Relaxed surfaces of KO2Sc9Zr4 (P-6m2)

Miller indices refer to the conventional cell with roughly a = 3.3 Å, c = 37.5 Å. A slab's termination, or an adsorbate's site, needn't be the most stable one. Unless it was free, the lattice is the bulk crystal's, which may come from another functional.

A (0001) slab (2 K, 4 O, 18 Sc and 8 Zr atoms, net moment 6.5 μB), relaxed in r2SCAN with the first 22 atoms held:
32
Lattice="3.261 0 0 0 5.6482 0 0 0 53.3343" pbc="T T F"
Zr 0 0 13.509
Zr 1.63 2.824 13.509
Sc 1.63 0.941 16.076
Sc 0 3.765 16.076
Sc 0 0 18.82
Sc 1.63 2.824 18.82
Zr 1.63 0.941 21.384
Zr 0 3.765 21.384
Sc 0 0 23.961
Sc 1.63 2.824 23.961
Sc 1.63 0.941 26.667
Sc 0 3.765 26.667
Sc 0 0 29.373
Sc 1.63 2.824 29.373
Zr 1.63 0.941 31.95
Zr 0 3.765 31.95
Sc 0 0 34.514
Sc 1.63 2.824 34.514
Sc 1.63 0.941 37.258
Sc 0 3.765 37.258
Zr 0 0 39.825
Zr 1.63 2.824 39.825
K 0 0.188 7.744
O 1.63 4.775 9.748
O 0 1.836 9.858
Sc 0 3.756 10.57
Sc 1.63 0.957 10.772
Sc 0 3.782 42.562
Sc 1.63 0.932 42.764
O 1.63 4.66 43.476
O 0 1.951 43.587
K 1.63 3.012 45.59

A (10-10) slab (4 K, 8 O, 36 Sc and 16 Zr atoms, net moment 10 μB), relaxed in r2SCAN with the first 25 atoms held:
64
Lattice="3.261 0 0 0 37.7743 0 0 0 26.8563" pbc="T T F"
O 0 1.979 11.545
O 0 35.795 11.545
Sc 1.63 3 12.487
Sc 1.63 8.296 12.487
Zr 1.63 13.604 12.487
Sc 1.63 18.887 12.487
Zr 1.63 24.17 12.487
Sc 1.63 29.478 12.487
Sc 1.63 34.775 12.487
K 0 0 13.428
Zr 0 5.729 13.428
Sc 0 11.04 13.428
Sc 0 16.181 13.428
Sc 0 21.593 13.428
Sc 0 26.734 13.428
Zr 0 32.045 13.428
O 1.63 1.979 14.37
O 1.63 35.795 14.37
Sc 0 3 15.311
Sc 0 8.296 15.311
Zr 0 13.604 15.311
Sc 0 18.887 15.311
Zr 0 24.17 15.311
Sc 0 29.478 15.311
Sc 0 34.775 15.311
K 0 0 7.606
O 1.63 1.885 8.882
O 1.63 35.889 8.882
Sc 0 2.83 9.648
Sc 0 34.944 9.648
Sc 0 8.198 9.729
Sc 0 18.887 9.728
Sc 0 29.576 9.729
Zr 0 13.553 9.831
Zr 0 24.222 9.831
K 1.63 0 10.687
Sc 1.63 10.969 10.674
Sc 1.63 16.184 10.674
Sc 1.63 21.59 10.674
Sc 1.63 26.805 10.674
Zr 1.63 5.741 10.82
Zr 1.63 32.033 10.82
Zr 1.63 5.803 16.322
Sc 1.63 11.03 16.301
Sc 1.63 16.215 16.307
Sc 1.63 21.56 16.307
Sc 1.63 26.744 16.301
Zr 1.63 31.971 16.322
K 1.63 0 16.871
O 0 2.169 17.281
O 0 35.605 17.281
Zr 1.63 13.63 17.948
Zr 1.63 24.145 17.948
Sc 1.63 3.242 17.979
Sc 1.63 34.532 17.979
Sc 1.63 8.442 18.082
Sc 1.63 18.887 18.14
Sc 1.63 29.333 18.082
Zr 0 5.919 18.924
Zr 0 31.855 18.924
Sc 0 11.201 19.088
Sc 0 16.123 19.088
Sc 0 21.651 19.088
Sc 0 26.573 19.088

A (10-16) slab (4 K, 8 O, 36 Sc and 16 Zr atoms, net moment 21.4 μB), relaxed in r2SCAN with the first 24 atoms held:
64
Lattice="3.261 0 0 0 41.4006 0 0 0 26.2357" pbc="T T F"
Sc 0 30.749 11.256
Sc 0 22.013 11.464
Zr 1.63 24.75 11.66
Sc 1.63 15.92 11.826
O 0 0.265 12.026
Sc 0 18.774 12.075
Sc 0 10.073 12.299
Zr 1.63 12.798 12.489
Zr 1.63 4.072 12.702
Sc 0 6.799 12.893
K 0 39.089 12.933
O 1.63 36.898 12.982
Zr 1.63 32.706 13.165
Sc 1.63 0.811 13.302
Sc 0 35.581 13.424
Sc 0 26.704 13.568
Sc 1.63 29.593 13.833
Sc 1.63 20.858 14.041
Zr 0 23.594 14.237
Sc 0 14.764 14.403
O 1.63 40.51 14.603
Sc 1.63 17.618 14.651
Sc 1.63 8.917 14.875
Zr 0 11.642 15.066
K 0 41.349 7.596
O 1.63 39.119 8.03
Zr 1.63 34.95 8.212
Sc 0 37.952 8.365
Sc 0 29.05 8.516
Sc 1.63 31.828 8.659
Sc 1.63 23.204 8.953
Zr 0 25.877 9.241
Sc 0 17.115 9.323
O 1.63 1.126 9.517
Sc 1.63 19.914 9.55
Sc 1.63 11.25 9.792
Zr 0 13.943 10.086
Zr 0 5.183 10.355
Sc 1.63 7.903 10.364
K 1.63 40.155 10.448
Sc 0 1.782 10.538
Zr 0 33.817 10.495
O 0 38.002 10.451
Sc 1.63 36.709 10.847
Sc 1.63 27.888 11.008
Zr 0 2.955 15.279
Sc 1.63 5.706 15.518
Zr 0 31.519 15.531
O 0 35.612 15.578
Sc 1.63 34.371 15.758
Sc 0 41.11 15.833
Sc 1.63 25.589 16.143
K 1.63 37.757 16.102
Sc 0 28.392 16.327
Sc 0 19.725 16.583
Zr 1.63 22.442 16.619
Sc 1.63 13.643 16.965
Sc 0 16.404 17.136
Sc 0 7.83 17.448
Zr 1.63 10.512 17.448
O 0 39.57 17.406
Zr 1.63 1.855 17.607
Sc 0 4.5 18.018
Sc 1.63 40.336 18.351

A (10-13) slab (4 K, 8 O, 36 Sc and 16 Zr atoms, net moment 14.8 μB), relaxed in r2SCAN with the first 27 atoms held:
64
Lattice="3.261 0 0 1.6305 38.7127 0 0 0 27.4606" pbc="T T F"
Sc 1.63 27.734 11.697
K 1.63 36.241 11.676
Sc 3.261 24.85 12.015
Sc 3.261 16.781 12.135
O 3.261 34.103 12.161
Sc 1.63 13.935 12.461
Sc 1.63 5.828 12.573
Zr 3.261 3.118 12.93
Sc 1.63 32.902 12.856
O 3.261 37.966 13.028
Zr 3.261 30.032 13.178
Zr 3.261 21.936 13.291
Sc 1.63 19.215 13.646
Zr 1.63 11.008 13.735
Sc 3.261 8.301 14.092
Sc 3.261 0.043 14.169
K 3.261 35.622 14.431
Sc 3.261 27.116 14.453
Sc 1.63 24.232 14.771
Sc 1.63 16.163 14.891
O 1.63 33.485 14.917
Sc 3.261 13.317 15.217
Sc 3.261 5.21 15.328
Sc 3.261 32.284 15.612
Zr 1.63 2.5 15.685
O 1.63 37.348 15.783
Zr 1.63 29.414 15.933
Zr 3.261 23.23 7.929
Sc 1.63 20.559 8.137
Zr 1.63 12.233 8.368
Sc 3.261 9.578 8.6
K 3.261 36.861 8.656
Sc 3.261 28.45 9.015
Sc 1.63 25.571 9.339
Sc 1.63 17.446 9.382
O 1.63 34.694 9.569
Sc 3.261 6.378 9.844
Sc 3.261 14.573 9.763
Sc 3.261 33.641 10.127
Zr 1.63 3.737 10.407
O 1.63 38.379 10.376
Zr 1.63 22.621 10.451
Zr 1.63 30.597 10.623
Sc 3.261 19.844 10.845
Zr 3.261 11.656 10.9
Sc 1.63 0.481 11.271
Sc 1.63 8.871 11.286
Zr 1.63 21.342 15.849
Zr 3.261 10.424 16.302
Sc 3.261 18.593 16.429
Sc 1.63 7.7 16.856
Sc 3.261 38.159 16.872
Sc 1.63 26.395 17.108
Sc 3.261 23.472 17.463
Sc 3.261 15.367 17.572
O 3.261 32.706 17.725
K 1.63 34.908 17.81
Sc 1.63 12.613 17.894
Sc 1.63 4.562 18.041
Zr 3.261 1.894 18.187
Sc 1.63 31.511 18.159
Zr 3.261 28.681 18.445
O 3.261 36.956 18.719
Sc 1.63 37.893 19.493

A (10-15) slab (4 K, 8 O, 36 Sc and 16 Zr atoms, net moment 14.7 μB), relaxed in r2SCAN with the first 25 atoms held:
64
Lattice="3.261 0 0 1.6305 40.3272 0 0 0 26.0704" pbc="T T F"
Sc 1.63 21.215 11.121
Zr 3.261 23.958 11.141
K 1.63 38.349 11.496
Sc 1.63 1.162 11.664
O 3.261 36.166 11.684
Sc 3.261 15.157 11.871
Sc 1.63 18.021 11.937
Zr 3.261 31.994 12.135
Sc 1.63 34.881 12.209
Sc 1.63 9.353 12.716
Zr 3.261 12.084 12.732
Sc 1.63 26.03 12.921
Sc 3.261 28.931 13
O 3.261 39.874 13.071
Zr 3.261 3.389 13.502
Sc 1.63 6.123 13.519
Sc 3.261 20.226 13.766
Zr 1.63 22.969 13.786
K 3.261 37.361 14.141
Sc 3.261 0.173 14.31
O 1.63 35.177 14.33
Sc 1.63 14.168 14.516
Sc 3.261 17.032 14.582
Zr 1.63 31.005 14.78
Sc 3.261 33.892 14.854
K 3.261 38.893 7.995
O 1.63 1.085 8.078
Sc 1.63 7.9 8.305
Zr 3.261 5.313 8.423
Sc 3.261 22.259 8.532
Zr 1.63 24.913 8.683
Sc 3.261 1.809 8.866
O 1.63 37.006 9.135
Sc 1.63 16.192 9.307
Sc 3.261 19.005 9.333
Sc 3.261 35.902 9.634
Zr 1.63 32.931 9.736
Sc 3.261 10.276 10.101
Zr 1.63 13.08 10.257
Sc 1.63 29.921 10.35
Sc 3.261 27.005 10.363
O 3.261 0.583 10.573
Zr 1.63 4.458 10.846
Sc 3.261 7.13 10.9
Sc 3.261 8.309 15.354
Zr 1.63 11.059 15.471
Sc 3.261 25.028 15.61
Sc 1.63 27.85 15.619
O 1.63 38.9 15.79
Zr 1.63 2.373 15.982
Sc 3.261 5.163 16.099
Zr 3.261 22.029 16.268
Sc 1.63 19.248 16.427
Sc 3.261 39.605 16.79
O 3.261 34.018 17.024
Sc 1.63 15.962 17.136
Sc 3.261 13.203 17.155
Zr 3.261 29.9 17.188
Sc 1.63 32.767 17.253
K 1.63 36.094 17.672
Sc 1.63 7.395 17.925
Zr 3.261 10.009 17.885
Sc 1.63 24.008 18.162
Sc 3.261 26.806 18.2

A (10-16) slab (4 K, 8 O, 36 Sc and 16 Zr atoms, net moment 18 μB), relaxed in r2SCAN with the first 23 atoms held:
64
Lattice="3.261 0 0 0 41.4006 0 0 0 25.7222" pbc="T T F"
Zr 1.63 20.126 11.025
Sc 1.63 11.296 11.191
Sc 0 14.151 11.44
O 0 37.042 11.391
Sc 0 5.45 11.664
Zr 1.63 8.175 11.854
Zr 1.63 40.849 12.067
Sc 0 2.175 12.258
O 1.63 32.274 12.347
K 0 34.466 12.299
Zr 1.63 28.082 12.53
Sc 1.63 37.588 12.667
Sc 0 30.958 12.789
Sc 0 22.081 12.933
Sc 1.63 24.97 13.198
Sc 1.63 16.234 13.406
Zr 0 18.971 13.602
Sc 0 10.14 13.768
Sc 1.63 12.995 14.016
O 1.63 35.886 13.968
Sc 1.63 4.294 14.241
Zr 0 7.019 14.431
Zr 0 39.693 14.644
Sc 0 24.515 7.884
Sc 1.63 27.301 8.148
Sc 1.63 18.602 8.301
Zr 0 21.289 8.605
Sc 0 12.477 8.685
Sc 1.63 15.273 8.883
K 1.63 35.356 8.991
O 1.63 37.869 8.98
Sc 1.63 6.622 9.161
Zr 0 9.317 9.451
Zr 0 0.569 9.707
Sc 1.63 3.269 9.725
O 0 33.312 9.878
Sc 0 38.448 9.87
Zr 0 29.115 10.17
Sc 1.63 32.19 10.273
Sc 1.63 23.255 10.36
Sc 0 26.114 10.61
Sc 0 17.355 10.769
Sc 1.63 1.052 14.862
O 0 31.064 14.893
Zr 0 26.886 15.142
K 1.63 33.209 15.1
Sc 0 36.499 15.174
Sc 1.63 29.849 15.428
Sc 1.63 20.912 15.512
Sc 0 23.783 15.645
Sc 0 15.087 15.944
Zr 1.63 17.794 15.981
Sc 1.63 9.012 16.331
Sc 0 11.774 16.502
O 0 34.841 16.572
Sc 0 3.183 16.798
Zr 1.63 5.876 16.813
Zr 1.63 38.603 17.051
Sc 0 41.247 17.342
Zr 1.63 25.686 17.467
O 1.63 29.769 17.589
Sc 1.63 35.402 17.621
Sc 0 28.492 17.718
K 0 31.658 18.867

A (10-12) slab (4 K, 8 O, 36 Sc and 16 Zr atoms, net moment 12.8 μB), relaxed in r2SCAN with the first 24 atoms held:
64
Lattice="3.261 0 0 0 38.1942 0 0 0 26.4818" pbc="T T F"
Sc 1.63 28.458 11.358
O 0 34.844 11.361
Zr 1.63 4.413 11.57
Zr 0 12.341 11.804
O 0 0.566 11.947
Sc 0 25.605 11.883
Sc 1.63 33.696 12.141
Sc 1.63 9.666 12.355
Sc 0 17.566 12.585
Zr 0 30.857 12.669
Sc 1.63 1.435 13.028
Sc 1.63 14.75 13.116
Zr 0 22.791 13.366
K 0 36.524 13.516
Sc 1.63 6.673 13.812
Sc 1.63 20.103 13.916
Sc 0 28.041 14.151
O 1.63 34.427 14.154
Zr 0 3.996 14.363
Zr 1.63 11.923 14.597
O 1.63 0.148 14.74
Sc 1.63 25.187 14.676
Sc 0 33.279 14.934
Sc 0 9.248 15.149
K 0 37.307 7.719
Zr 0 23.686 7.925
Sc 1.63 21.033 8.327
Sc 1.63 7.353 8.351
Sc 0 28.973 8.631
O 1.63 35.246 8.748
Zr 0 4.843 9.012
Zr 1.63 12.702 9.192
Sc 1.63 26.125 9.162
O 1.63 0.738 9.296
Sc 0 34.226 9.37
Sc 0 10.02 9.616
Sc 1.63 18.021 9.804
Sc 0 1.632 10.109
Zr 1.63 31.236 10.084
Sc 0 15.154 10.386
Zr 1.63 23.261 10.484
K 1.63 36.896 10.811
Sc 0 7.096 11.049
Sc 0 20.525 11.081
Sc 1.63 17.235 15.464
Zr 1.63 30.366 15.519
Sc 0 1.059 15.765
Sc 0 14.364 15.932
Zr 1.63 22.391 15.956
Sc 0 6.374 16.56
Sc 0 19.739 16.783
Zr 1.63 3.577 16.927
Sc 1.63 27.492 16.867
K 1.63 36.053 16.94
O 0 33.834 17.004
Zr 0 11.537 17.207
Sc 0 24.612 17.423
Sc 1.63 32.668 17.536
O 0 38.175 17.695
Sc 1.63 8.916 17.914
Zr 0 29.87 18.074
Sc 0 16.577 18.157
Sc 1.63 0.971 18.397
Sc 1.63 13.852 18.656

A (10-11) slab (4 K, 8 O, 36 Sc and 16 Zr atoms, net moment 10.5 μB), relaxed in r2SCAN with the first 26 atoms held:
64
Lattice="3.261 0 0 1.6305 37.8797 0 0 0 26.718" pbc="T T F"
Zr 3.261 5.292 11.344
Sc 1.63 18.484 11.386
Sc 3.261 10.589 11.74
O 3.261 35.414 11.708
Zr 1.63 23.752 11.78
O 1.63 1.483 12.003
Sc 3.261 15.715 12.123
Sc 1.63 29.046 12.175
Sc 3.261 21.112 12.526
Sc 1.63 34.327 12.57
Sc 3.261 26.238 12.91
Sc 3.261 2.43 13.018
Zr 3.261 31.535 13.306
Sc 3.261 7.711 13.412
K 3.261 37.248 13.733
Zr 3.261 13.005 13.808
Zr 1.63 5.082 14.16
Sc 3.261 18.273 14.202
O 1.63 35.204 14.524
Sc 1.63 10.378 14.556
Zr 3.261 23.541 14.596
O 3.261 1.272 14.819
Sc 1.63 15.505 14.939
Sc 3.261 28.835 14.992
Sc 1.63 20.901 15.343
Sc 3.261 34.116 15.387
Sc 3.261 8 7.899
K 3.261 37.615 7.916
Zr 3.261 13.39 8.259
Sc 3.261 18.704 8.638
Zr 1.63 5.54 8.763
Sc 1.63 10.728 8.963
Zr 3.261 24.013 9.138
O 1.63 35.669 9.057
O 3.261 1.467 9.344
Sc 1.63 15.936 9.344
Sc 3.261 29.345 9.432
Sc 1.63 21.328 9.764
Sc 3.261 34.685 9.758
Sc 1.63 2.42 10.093
Sc 1.63 26.518 10.17
Sc 1.63 7.936 10.62
Zr 1.63 31.711 10.707
Zr 1.63 13.201 10.876
K 1.63 37.43 11.017
Sc 1.63 2.256 15.775
Sc 1.63 26.048 15.777
Sc 1.63 7.618 16.182
Zr 1.63 31.255 16.188
Zr 1.63 12.819 16.43
Zr 3.261 4.856 16.745
Sc 1.63 18.064 17.002
Zr 1.63 23.333 17.22
K 1.63 37.031 17.183
Sc 3.261 10.268 17.35
O 3.261 34.823 17.412
Sc 3.261 15.224 17.706
Sc 1.63 28.498 17.748
O 1.63 1.324 17.78
Sc 1.63 33.701 18.029
Sc 3.261 20.762 18.128
Sc 3.261 2.363 18.406
Sc 3.261 25.673 18.543
Zr 3.261 30.96 18.774

A (10-14) slab (4 K, 8 O, 36 Sc and 16 Zr atoms, net moment 15.7 μB), relaxed in r2SCAN with the first 25 atoms held:
64
Lattice="3.261 0 0 0 39.4272 0 0 0 27.1567" pbc="T T F"
Sc 0 5.79 11.67
O 0 38.627 11.665
Zr 1.63 3.062 11.837
Sc 1.63 16.747 11.999
Sc 0 13.885 12.126
Sc 0 27.703 12.328
Sc 1.63 24.804 12.444
K 0 36.191 12.901
Sc 1.63 39.334 12.859
Zr 0 10.876 13.191
O 1.63 34.024 13.236
Sc 1.63 8.15 13.359
Zr 1.63 21.808 13.513
Sc 0 19.07 13.676
Sc 0 32.777 13.846
Zr 1.63 29.892 13.965
Sc 1.63 4.981 14.376
O 1.63 37.817 14.37
Zr 0 2.253 14.543
Sc 0 15.938 14.705
Sc 1.63 13.075 14.832
Sc 1.63 26.894 15.034
Sc 0 23.995 15.149
K 1.63 35.382 15.607
Sc 0 38.525 15.564
Zr 0 12.469 7.923
Sc 1.63 9.803 7.972
Sc 0 20.792 8.275
Zr 1.63 23.47 8.252
Sc 1.63 6.509 8.985
O 1.63 39.115 9.169
Sc 0 17.6 9.299
Zr 0 3.844 9.352
Sc 1.63 14.707 9.479
K 1.63 36.634 9.529
Sc 1.63 28.594 9.698
Sc 0 25.706 9.823
Sc 0 0.39 9.968
Zr 1.63 11.717 10.409
Sc 0 8.913 10.599
Zr 0 22.687 10.727
O 0 34.696 10.663
Sc 1.63 19.891 10.926
Sc 1.63 33.632 11.187
Zr 0 30.621 11.468
Zr 1.63 10.108 15.715
O 0 33.18 15.9
Zr 0 21.031 16.019
Sc 0 7.349 16.073
Sc 1.63 18.252 16.41
Sc 1.63 32.035 16.587
Zr 0 29.009 16.714
Sc 0 4.103 17.004
Zr 1.63 1.435 17.076
O 0 37.033 17.111
Sc 1.63 14.954 17.324
Sc 0 12.183 17.452
Sc 0 25.955 17.636
Sc 1.63 23.028 17.781
Sc 1.63 37.737 18.085
O 1.63 32.207 18.734
Sc 0 30.955 19.036
Zr 1.63 28.128 19.17
K 0 34.271 19.656

A (10-14) slab (4 K, 8 O, 36 Sc and 16 Zr atoms, net moment 12.9 μB), relaxed in r2SCAN with the first 25 atoms held:
64
Lattice="3.261 0 0 0 39.4272 0 0 0 25.9779" pbc="T T F"
Sc 0 15.503 10.947
Sc 0 29.322 11.149
Sc 1.63 26.422 11.265
Sc 1.63 1.525 11.68
K 0 37.809 11.722
Zr 0 12.495 12.013
O 1.63 35.643 12.057
Sc 1.63 9.768 12.18
Zr 1.63 23.426 12.334
Sc 0 20.688 12.498
Sc 0 34.396 12.667
Zr 1.63 31.511 12.787
O 1.63 0.009 13.191
Sc 1.63 6.599 13.197
Zr 0 3.871 13.364
Sc 0 17.556 13.526
Sc 1.63 14.694 13.653
Sc 1.63 28.512 13.855
Sc 0 25.613 13.971
Sc 0 0.716 14.386
K 1.63 37 14.428
Zr 1.63 11.685 14.718
O 0 34.834 14.763
Sc 0 8.959 14.886
Zr 0 22.617 15.04
Sc 1.63 8.028 7.867
O 1.63 1.227 8.103
Zr 0 5.458 8.165
Sc 0 19.135 8.177
K 1.63 38.136 8.154
Sc 1.63 16.366 8.317
Sc 1.63 30.161 8.545
Sc 0 27.369 8.665
Sc 0 1.997 8.845
Sc 0 10.519 9.492
Zr 1.63 13.332 9.472
O 0 36.356 9.455
Zr 0 24.261 9.747
Sc 1.63 21.484 9.856
Sc 1.63 35.285 10.01
Zr 0 32.239 10.317
Sc 0 7.438 10.511
O 0 0.884 10.628
Zr 1.63 4.77 10.636
Sc 1.63 18.391 10.784
Sc 1.63 19.847 15.187
Sc 1.63 33.703 15.43
Zr 0 30.642 15.53
Sc 0 5.818 15.847
Zr 1.63 3.063 15.901
O 0 38.661 15.938
Sc 1.63 16.771 16.175
Sc 0 13.889 16.35
Sc 0 27.65 16.424
Sc 1.63 24.784 16.642
Sc 1.63 39.373 16.908
Zr 0 10.849 17.239
Sc 1.63 8.222 17.52
Zr 1.63 21.722 17.577
O 1.63 33.849 17.569
Sc 0 19.12 17.824
Sc 0 32.594 17.86
Zr 1.63 29.782 17.993
K 0 35.917 18.486

A (10-15) slab (4 K, 8 O, 36 Sc and 16 Zr atoms, net moment 15.6 μB), relaxed in r2SCAN with the first 27 atoms held:
64
Lattice="3.261 0 0 1.6305 40.3272 0 0 0 25.9528" pbc="T T F"
Zr 3.261 1.411 11.007
Sc 1.63 4.145 11.023
Sc 3.261 18.248 11.271
Zr 1.63 20.992 11.291
K 3.261 35.383 11.646
O 1.63 33.199 11.834
Sc 1.63 38.522 11.814
Sc 1.63 12.19 12.021
Sc 3.261 15.055 12.087
Zr 1.63 29.027 12.285
Sc 3.261 31.914 12.359
Sc 3.261 6.386 12.866
Zr 1.63 9.117 12.882
Sc 3.261 23.064 13.071
Sc 1.63 25.964 13.15
O 1.63 36.908 13.221
Zr 1.63 0.422 13.652
Sc 3.261 3.156 13.669
Sc 1.63 17.26 13.916
Zr 3.261 20.003 13.936
K 1.63 34.394 14.291
O 3.261 32.21 14.48
Sc 3.261 37.533 14.46
Sc 3.261 11.201 14.666
Sc 1.63 14.066 14.732
Zr 3.261 28.039 14.93
Sc 1.63 30.925 15.004
Sc 3.261 25.17 7.873
Sc 1.63 27.97 7.955
K 1.63 35.875 8.029
O 1.63 38.384 8.216
Sc 3.261 4.888 8.432
Zr 1.63 2.292 8.582
Sc 1.63 19.295 8.689
Zr 3.261 21.996 8.796
Sc 3.261 39.108 9.008
O 3.261 34.07 9.273
Sc 3.261 13.216 9.449
Sc 1.63 16.029 9.493
Sc 1.63 32.972 9.769
Zr 3.261 29.911 9.851
Sc 1.63 7.294 10.236
Zr 3.261 10.106 10.417
Sc 1.63 24.071 10.426
Sc 3.261 26.939 10.489
O 3.261 37.932 10.736
Sc 1.63 5.347 15.507
Zr 3.261 8.112 15.618
Sc 1.63 22.068 15.717
Sc 3.261 24.957 15.67
O 3.261 35.926 15.95
Zr 1.63 39.732 16.133
Sc 1.63 2.202 16.248
Zr 1.63 18.984 16.389
Sc 3.261 16.276 16.523
Sc 1.63 36.648 16.942
O 1.63 31.065 17.177
Sc 1.63 10.235 17.315
Sc 3.261 13.003 17.286
Zr 1.63 26.99 17.343
Sc 3.261 29.8 17.421
K 3.261 33.153 17.708
Zr 1.63 7.056 18.025
Sc 3.261 4.434 18.077
